Relaxed structures: amorphous Sb33As7Se60

A learned potential made each cell by melting and quenching, and DFT then relaxed it at 0 K.

A cell of the glass, with its volume free (7 As, 33 Sb and 60 Se atoms), relaxed in r2SCAN+rVV10:
100
Lattice="14.432 0 0 0 14.432 0 0 0 14.432" pbc="T T T"
Se 11.675 5.633 -0.001
Sb 13.788 10.967 0.267
As 9.967 1.052 0.576
As 13.604 4.276 0.625
Sb 7.325 8.176 0.628
Se 7.442 10.768 0.691
Sb 9.95 11.532 0.691
Se 0.717 6.108 0.877
Se 2.208 2.454 1.099
Sb 8.81 4.67 1.141
Se 1.406 9.619 1.118
Se 1.034 13.334 1.5
Sb 11.396 7.686 1.634
Sb 2.728 4.845 1.941
Se 5.04 8.263 1.889
Sb 2.916 11.602 2.032
Se 9.219 13.695 2.02
Se 10.117 2.744 2.329
Se 5.11 13.695 2.398
Se 13.173 1.368 2.465
Sb 5.404 1.96 2.564
Se 6.608 4.699 2.818
Se 9.427 6.498 2.9
As 12.887 3.7 3.001
Sb 1.341 1.484 3.381
Se 12.788 7.045 3.697
Se 11.315 10.955 3.739
Sb 14.145 9.261 4.031
Se 0.652 3.956 4.092
Se 7.296 1.386 4.266
Se 2.022 8.047 4.269
Se 7.906 9.438 4.282
Se 3.811 2.39 4.569
As 7.828 3.712 4.637
Sb 12.026 13.338 4.765
Se 0.148 12.783 4.919
Sb 6.397 11.293 5.117
Sb 4.295 5.346 5.323
Sb 9.895 10.423 5.847
Se 8.486 12.721 5.864
Sb 10.714 4.969 6.098
Se 4.951 7.893 6.088
Se 6.465 4.516 6.467
Se 9.394 7.203 6.496
Se 12.218 1.902 6.636
Se 13.573 9.256 6.593
Se 2.702 11.021 6.594
Sb 2.491 8.411 6.798
Se 13.008 5.848 6.885
Sb 14.336 3.519 6.965
Se 1.795 1.072 7.153
Se 11.619 12.561 7.215
Sb 14.221 11.705 7.267
Se 2.809 4.842 7.469
Se 6.327 10.231 7.586
Se 5.63 14.263 7.676
As 3.6 2.497 7.792
Sb 7.488 1.72 7.916
Se 9.759 4.241 8.475
Sb 7.655 12.45 8.744
Sb 4.209 11.437 8.814
Se 6.666 6.8 9.128
Sb 9.288 6.787 9.084
Sb 11.693 1.994 9.25
Se 9.14 0.198 9.309
Sb 0.106 6.988 9.457
Se 9.566 10.702 9.617
Se 13.936 3.435 9.721
Se 0.072 9.586 9.833
Sb 0.924 1.05 9.878
Se 3.861 9.128 9.902
Se 6.389 2.834 10.046
Se 12.636 14.039 10.093
Se 3.098 2.55 10.25
Se 2.612 13.118 10.532
Sb 4.845 0.247 10.625
Se 12.285 6.739 10.802
Se 6.219 12.227 10.994
Sb 6.327 5.464 11.269
Se 1.861 6.64 11.409
As 12.067 9.007 11.603
Sb 8.916 2.545 11.683
Sb 1.887 9.235 11.68
As 8.683 10.599 11.837
Se 8.819 5.172 12.002
Se 11.526 2.739 12.379
Se 14.422 12.051 12.441
Sb 12.619 0.299 12.608
Se 0.521 1.524 12.662
Se 6.116 8.066 12.657
Se 9.882 8.606 12.7
Se 9.975 12.51 12.705
Se 4.516 0.94 13.219
Sb 1.996 13.677 13.285
Se 13.546 8.611 13.469
Se 7.861 1.805 14.044
Sb 3.926 7.508 14.047
Se 3.982 11.526 14.04
Se 4.38 4.978 14.225
Sb 5.881 13.397 14.338

A cell of the glass, with its volume free (7 As, 33 Sb and 60 Se atoms), relaxed in r2SCAN+rVV10:
100
Lattice="14.5999 0 0 0 14.5999 0 0 0 14.5999" pbc="T T T"
Sb 0.047 6.788 0.666
Se 2.287 12.282 0.72
Se 13.779 9.31 0.818
Sb 7.091 10.212 0.821
Se 14.589 3.445 0.887
Sb 0.408 14.06 1.105
Sb 3.935 7.36 1.252
Sb 8.265 1.287 1.447
Sb 9.968 12.313 1.459
Se 5.369 0.203 1.789
Se 6.123 4.102 1.767
Sb 10.124 7.537 1.799
Sb 12.164 4.026 2.033
Se 10.921 1.24 2.139
Sb 4.093 2.483 2.129
Se 7.419 7.966 2.187
Se 4.366 9.585 2.537
Se 12.884 6.63 2.631
Se 1.748 6.836 2.614
Se 13.64 12.347 2.601
Sb 1.999 10.763 2.851
Se 9.514 5.201 2.974
Se 7.942 11.805 3.023
Se 1.502 0.6 3.205
Sb 0.861 3.182 3.288
Se 7.845 0.399 3.845
Se 10.524 8.978 3.956
Se 13.053 3.21 4.344
Sb 6.152 4.554 4.34
Se 3.237 12.477 4.393
Sb 8.02 9.467 4.516
As 13.362 13.849 4.47
Sb 10.195 1.087 4.661
Se 4.595 2.477 4.701
Se 11.053 13.184 4.859
Se 2.71 5.39 5.437
Sb 9.736 5.46 5.592
Se 8.127 3.411 5.66
As 13.703 8.938 5.833
Se 1.584 9.09 5.764
Se 14.366 12.308 6.015
Se 7.89 7.126 6.148
Se 13.422 6.594 6.234
Se 6.033 12.853 6.153
Sb 4.217 10.996 6.27
Se 9.33 10.94 6.574
Se 1.878 1.142 6.66
As 2.002 7.093 7.017
Sb 4.474 4.967 7.296
Se 12.789 0.927 7.445
Se 8.87 0.009 7.598
Se 4.29 7.537 7.73
Sb 11.206 13.478 7.931
Sb 0.32 14.041 7.886
As 5.519 1.412 8.088
Sb 9.741 8.827 8.104
Se 13.231 9.587 8.128
Sb 7.592 12.351 8.158
Se 3.134 12.003 8.493
Sb 2.957 1.769 8.942
Sb 13.626 7.101 8.874
Se 2.683 4.363 9.079
Se 7.408 8.619 9.22
Se 6.702 3.068 9.414
Se 11.31 6.078 9.477
Sb 1.999 9.965 9.668
Se 5.68 14.263 9.751
Se 10.436 10.491 10.096
Se 10.949 14.199 10.575
Se 4.286 8.967 10.725
Sb 13.05 12.744 10.786
Sb 7.54 1.234 11.028
Sb 12.879 2.019 11.133
Se 0.031 0.139 11.295
Se 9.463 3.484 11.325
Se 14.3 8.107 11.496
Sb 8.433 9.524 11.475
As 8.6 5.802 11.652
As 10.896 6.877 11.736
Se 1.557 11.545 11.686
Se 6.788 11.598 11.688
Se 0.357 3.625 11.82
Sb 2.944 6.833 11.923
Sb 2.743 2.689 12.127
As 4.95 10.371 12.673
Se 4.94 5.542 12.956
Sb 14.374 10.091 13.05
Se 6.125 2.011 13.116
Se 12.089 5.34 13.137
Se 12.64 11.949 13.234
Se 6.204 8.475 13.424
Se 11.962 1.535 13.506
Se 2.553 0.646 13.744
Sb 10.27 3.536 13.823
Sb 5.027 14.369 13.834
Se 2.496 8.444 13.942
Se 3.019 4.555 13.977
Se 8.298 5.847 13.952
Se 9.57 10.217 14.497
Se 8.505 13.788 14.479

A cell of the glass, with its volume free (7 As, 33 Sb and 60 Se atoms), relaxed in r2SCAN+rVV10:
100
Lattice="14.4922 0 0 0 14.4922 0 0 0 14.4922" pbc="T T T"
Se 11.457 10.525 0.028
Sb 4.419 3.24 0.286
Sb 11.039 5.825 0.321
Sb 0.056 3.839 0.424
Se 1.591 8.702 0.363
Se 5.113 9.984 0.388
Sb 1.696 0.187 0.549
Se 7.588 5.919 1.019
Se 2.037 5.263 1.285
Se 2.199 12.273 1.459
Sb 4.009 8.007 1.724
Sb 6.125 12.734 1.708
Sb 7.723 3.39 1.785
Se 8.208 11.155 1.806
Se 11.786 3.934 1.983
Se 11.309 13.707 2.314
Sb 11.257 11.075 2.515
Se 7.401 0.378 2.688
Se 5.289 3.376 2.745
Se 2.055 1.324 2.963
Se 10.706 7.693 2.983
Se 13.773 10.527 3.036
Sb 13.981 1.357 3.241
Se 6.303 8.041 3.421
Se 2.798 9.375 3.555
Se 14.128 7.041 3.708
Sb 9.337 13.782 4.01
Sb 11.954 5.478 4.118
Se 8.644 4.839 4.4
Se 6.073 11.753 4.416
Sb 1.605 5.069 4.83
Sb 8.867 7.474 4.798
As 13.08 9.062 4.787
Se 13.984 3.333 4.925
Se 9.998 1.619 5.047
Se 2.414 12.362 5.141
Sb 4.828 9.256 5.158
Se 13.663 14.043 5.165
Sb 4.636 13.626 5.471
As 5.643 5.593 5.59
Se 8.841 10.177 5.714
As 1.415 14.393 5.941
Se 2.872 3.004 6.102
As 11.017 10.682 6.128
Se 3.708 6.841 6.176
Se 0.3 9.98 6.216
Se 10.644 6.857 6.692
Se 6.357 2.062 6.754
Se 0.344 5.853 7.009
Sb 9.1 4.777 7.114
As 4.781 3.831 7.217
Sb 10.944 0.706 7.312
Se 7.047 6.497 7.336
Se 12.302 2.879 7.781
Se 3.119 9.855 8.028
Se 5.124 12.977 8.005
Sb 13.279 12.177 8.283
Se 1.208 13.894 8.318
Se 11.397 10.187 8.377
Sb 1.003 3.89 8.559
Sb 0.753 8.822 8.622
As 6.253 1.388 9.108
Sb 7.132 10.452 9.138
Se 9.295 1.546 9.187
Sb 12.278 6.632 9.394
Sb 2.973 12.14 9.368
Se 3.062 5.234 9.539
Se 3.879 1.417 9.737
Se 8.527 8.236 9.753
Se 10.041 5.3 9.909
Se 6.693 3.612 10.04
Se 0.136 10.913 10.092
Se 8.771 12.233 10.064
Se 12.136 13.772 10.058
Sb 11.282 2.99 10.215
Se 13.888 4.845 10.511
Sb 4.524 8.03 10.472
Sb 4.309 3.561 11.167
Se 2.148 8.68 11.244
Se 5.518 10.332 11.191
Sb 0.127 1.426 11.438
Se 12.1 8.135 11.491
As 9.833 9.069 11.575
Sb 7.815 14.104 11.72
Se 1.001 13.563 12.149
Sb 12.73 13.227 12.561
Se 1.611 3.044 12.826
Se 4.67 6.716 12.847
Sb 7.845 5.34 12.981
Sb 2.06 6.683 13.147
Se 12.703 1.271 13.204
Se 10.013 3.914 13.331
Se 6.314 12.728 13.288
Se 8.956 7.841 13.413
Se 9.795 13.804 13.435
Se 13.391 5.758 13.6
Se 6.879 2.657 13.844
Sb 8.933 11.307 13.794
Sb 2.862 10.847 13.874
Se 4.171 0.657 14.473

A cell of the glass, with its volume free (7 As, 33 Sb and 60 Se atoms), relaxed in r2SCAN+rVV10:
100
Lattice="14.4028 0 0 0 14.4028 0 0 0 14.4028" pbc="T T T"
Se 6.34 7.499 0.243
Se 2.571 11.699 0.241
As 4.888 11.101 0.32
Sb 10.866 7.374 0.525
Sb 6.765 0.144 0.889
Se 8.786 12.904 0.92
Se 9.355 5.381 1.149
Se 3.283 1.021 1.227
Sb 4.198 8.547 1.344
Se 0.661 5.955 1.635
Se 8.981 9.16 1.708
Sb 1.712 3.446 1.84
Se 5.932 4.078 1.928
Sb 13.92 8.837 2.047
As 3.788 5.239 2.062
Se 5.772 12.199 2.215
Sb 7.631 6.951 2.404
Se 12.386 10.933 2.366
Se 11.054 0.731 2.744
Se 1.66 9.947 2.865
Sb 13.47 1.732 3.139
Sb 3.158 13.479 3.104
Se 0.44 13.574 3.313
Sb 9.634 2.84 3.614
Se 12.483 4.192 3.768
Se 5.123 8.7 3.773
Sb 10.556 9.7 3.773
Se 7.495 1.259 3.895
Se 11.715 7.332 3.91
As 5.9 3.091 4.184
Se 3.355 5.121 4.417
Se 3.791 0.952 4.715
Sb 2.95 7.741 4.944
Se 7.975 11.636 4.933
Se 7.418 4.751 5.189
Sb 0.605 11.722 5.191
Sb 9.714 13.601 5.387
Se 3.266 11.595 5.611
Se 11.878 12.077 5.621
Se 13.77 1.506 5.672
Se 8.445 7.98 5.754
As 10.556 6.821 6.003
Se 10.252 2.331 6.131
As 12.437 3.483 6.074
Se 0.312 5.77 6.654
Sb 8.896 10.342 6.979
Sb 3.585 13.787 7.121
Se 6.155 13.967 7.109
Se 4.18 7.589 7.251
Se 11.612 8.524 7.304
Sb 7.528 3.28 7.39
Se 0.534 9.437 7.421
Se 0.428 13.102 7.476
Se 4.954 3.842 7.636
Se 1.846 2.415 7.88
As 12.717 12.074 7.931
Se 9.392 13.53 8.026
Se 6.65 10.286 8.313
Sb 13.715 7.384 8.439
Sb 1.994 4.939 8.524
Sb 2.869 9.422 8.648
Se 11.578 14.138 8.581
Sb 8.042 5.746 8.884
As 4.289 1.945 8.984
Sb 13.91 2.29 9.471
Se 10.483 5.207 9.631
Sb 6.401 13.148 9.618
Se 3.909 12.831 9.826
Se 10.554 10.294 9.873
Se 6.824 1.524 9.997
Se 0.202 4.592 10.433
Se 1.797 7.729 10.384
Sb 7.459 8.899 10.43
Se 0.866 0.412 10.622
Sb 4.133 6.433 10.892
Se 0.017 11.378 10.944
Se 3.58 2.796 11.126
Se 7.022 5.146 11.189
Se 4.945 8.901 11.177
Se 9.404 14.066 11.637
Se 12.104 2.186 11.686
Sb 12.801 9.552 11.756
Sb 9.704 11.594 11.821
Sb 13.256 13.642 11.823
Sb 9.702 5.081 12.143
Sb 5.886 2.2 12.315
Se 7.391 10.717 12.322
Se 9.804 7.668 12.561
Se 5.605 14.017 12.915
Se 12.321 5.428 13.333
Se 3.556 6.036 13.375
Sb 0.86 6.211 13.445
Sb 2.385 14.074 13.545
Se 11.452 10.93 13.578
Se 1.137 3.228 13.663
Se 0.256 8.948 13.887
Sb 12.915 2.957 13.987
Sb 10.324 0.236 14.12
Se 14.23 13.892 14.243
Se 8.609 2.117 14.267

A cell of the glass, with its volume free (7 As, 33 Sb and 60 Se atoms), relaxed in r2SCAN+rVV10:
100
Lattice="14.5264 0 0 0 14.5264 0 0 0 14.5264" pbc="T T T"
Se 0.847 1.507 0.016
Sb 2.706 3.422 0.129
Se 4.534 1.365 0.631
Se 6.471 4.727 0.58
Se 4.919 11.099 0.908
Sb 7.617 10.736 1.02
Sb 10.947 7.771 1.064
Se 10.71 11.427 1.08
Sb 13.456 3.04 1.183
Se 8.651 14.05 1.37
Sb 14.119 9.679 1.6
Se 2.692 12.909 1.563
Se 7.725 8.216 1.677
Sb 0.237 13.926 1.892
Se 12.237 0.381 1.973
Se 8.161 1.735 2.134
Se 11.743 5.52 2.158
Se 0.962 7.582 2.396
Sb 5.413 4.003 2.937
Se 4.619 6.558 3.186
Sb 10.124 12.861 3.25
Se 0.899 4.422 3.301
Se 12.266 9.083 3.372
Sb 2.425 11.347 3.649
Sb 13.501 6.648 3.773
Se 8.753 10.669 3.879
Se 14.42 12.144 3.913
Se 5.672 13.495 3.945
Se 7.457 4.415 4.433
Se 0.754 0.907 4.52
Se 5.298 9.777 4.758
Sb 6.624 6.929 4.869
Se 12.365 2.967 5.018
Sb 12.773 0.4 5.078
As 6.622 1.016 5.066
As 0.275 3.198 5.245
As 3.583 13.348 5.185
Se 3.478 3.389 5.356
Sb 2.834 6.027 5.387
Se 8.823 0.058 5.469
Sb 7.118 11.473 5.787
Se 2.028 8.984 6.072
Se 11.275 5.901 6.783
Se 13.389 8.73 6.773
Se 10.83 11.803 6.752
Se 5.006 6.51 6.919
Se 4.373 12.207 7.139
As 11.049 8.28 7.164
Se 7.675 9.199 7.215
Sb 4.311 9.426 7.161
Sb 13.457 12.057 7.254
Se 5.903 0.962 7.367
Se 13.158 0.133 7.692
Sb 4.291 3.013 7.782
As 9.302 4.923 7.778
Sb 10.02 13.911 8.031
Se 1.69 5.652 8.055
Se 2.176 1.568 8.226
Sb 0.724 8.069 8.567
Se 10.616 3.132 8.791
Sb 13.835 4.523 8.78
Se 1.544 12.4 8.901
Se 7.782 12.821 9.004
Sb 3.427 14.124 9.399
Se 10.758 8.415 9.558
Sb 8.392 9.623 9.643
Sb 8.417 2.027 9.716
Se 13.003 11.052 9.666
Se 13.479 6.697 10.113
Sb 9.378 5.858 10.347
Se 7.244 7.366 10.341
As 11.534 12.847 10.381
Se 14.352 3.103 10.884
Se 3.506 7.523 10.882
Se 7.46 4.036 10.971
Se 13.166 14.4 11.176
Sb 0.478 12.508 11.288
Se 4.781 11.594 11.364
Se 5.873 0.578 11.583
Se 9.624 0.678 11.605
Sb 7.829 13.273 11.591
Se 2.205 0.13 11.772
Se 3.34 3.609 12.138
Se 10.626 11.631 12.179
Sb 4.813 5.748 12.445
Sb 12.866 4.559 12.453
Sb 1.618 7.499 12.712
Se 7.84 9.788 13.062
Sb 4.304 13.632 13.073
Sb 4.526 9.717 13.191
Se 1.891 9.981 13.473
Se 9.701 6.455 13.564
Se 11.723 2.647 13.787
As 7.588 7.505 13.847
Se 12.893 8.563 14.066
Sb 11.576 13.475 14.159
Se 0.125 5.009 14.323
Sb 6.868 2.275 14.385
Se 14.01 12.501 14.352
Se 3.44 6.71 14.45

A cell of the glass, with its volume free (7 As, 33 Sb and 60 Se atoms), relaxed in r2SCAN+rVV10:
100
Lattice="14.4904 0 0 0 14.4904 0 0 0 14.4904" pbc="T T T"
Se 3.399 5.898 0.241
Se 2.322 1.73 0.529
Se 14.336 13.704 0.529
Se 10.501 13.181 0.584
Sb 8.437 9.171 1.009
Se 14.087 6.981 1.216
Se 3.644 9.455 1.156
Se 10.29 7.327 1.4
Sb 12.877 11.724 1.662
Se 7.349 12.457 1.739
Sb 5.137 7.169 1.822
Se 13.935 3.218 2.015
Se 8.423 2.631 2.147
Sb 4.225 3.386 2.334
Se 0.816 10.626 2.287
Sb 0.818 1.002 2.588
Se 5.526 1.13 2.637
Sb 10.864 3.573 2.792
Sb 9.413 14.193 2.787
Se 6.412 4.98 2.931
Se 2.896 13.39 2.937
Sb 5.2 10.993 3.094
Se 7.167 9.045 3.267
Sb 14.464 8.365 3.367
Se 11.572 1.223 3.726
Se 12.004 9.182 3.754
Se 2.951 5.901 4.024
Se 9.94 12.015 4.156
Se 2.624 2.431 4.364
As 4.02 0.425 4.46
Se 13.702 5.409 4.67
Se 13.47 12.974 4.651
Se 9.757 4.769 4.853
Se 3.896 9.409 4.894
Sb 1.429 12.011 5.018
Sb 5.162 6.319 5.336
Se 5.952 12.45 5.3
Se 7.941 0.582 5.448
Sb 12.366 10.854 5.777
Sb 1.101 6.814 6.037
Sb 11.684 6.147 6.098
Se 5.695 3.925 6.402
Sb 8.703 12.723 6.404
Sb 10.063 1.705 6.52
Se 0.201 10.071 6.541
Se 2.073 14.008 6.682
Sb 5.026 10.641 6.907
Se 7.284 9.317 6.958
Sb 14.077 0.196 7.359
Se 1.345 4.436 7.425
Se 3.837 7.208 7.517
Se 10.8 13.983 7.631
Se 11.893 4.208 7.891
Se 13.775 7.468 8.173
Sb 8.29 4.66 8.365
Se 9.965 7.907 8.532
As 4.707 3.701 8.582
Se 8.641 2.169 8.771
As 5.576 0.548 8.925
As 3.024 5.48 8.901
Se 13.905 12.726 9.065
Se 6.523 12.773 9.067
Sb 13.905 5.129 9.238
Se 2.154 9.477 9.215
Se 14.417 1.827 9.397
Sb 8.003 9.348 9.494
Se 9.84 11.2 9.479
Se 3.269 0.268 9.687
Se 6.207 5.068 9.876
As 10.938 6.919 10.482
Sb 14.397 9.645 10.491
Sb 8.658 13.265 10.525
Sb 3.272 11.227 10.776
Se 9.185 5.229 10.9
Se 6.378 1.351 11.068
Sb 14.381 14.32 11.113
Sb 11.178 3.374 11.694
Se 3.091 3.606 11.74
Se 4.396 9.135 11.848
Sb 3.965 1.095 12.05
Se 0.062 7.505 11.983
Se 11.893 14.154 11.959
Se 10.274 8.439 12.202
Se 1.078 11.381 12.206
Se 8.011 11.845 12.614
Se 13.827 2.463 12.686
Sb 4.978 5.038 12.893
Se 9.41 1.957 13.08
Se 11.837 5.12 13.524
As 9.827 6.479 13.705
Se 4.369 12.681 13.729
Sb 5.433 10.244 13.9
Se 12.609 10.289 14.001
Sb 6.777 13.673 14.039
Sb 0.394 8.96 14.144
Se 5.967 2.908 14.179
Se 6.8 7.425 14.266
Sb 12.196 0.685 14.381
As 8.283 3.634 14.437
Sb 0.8 3.804 14.383
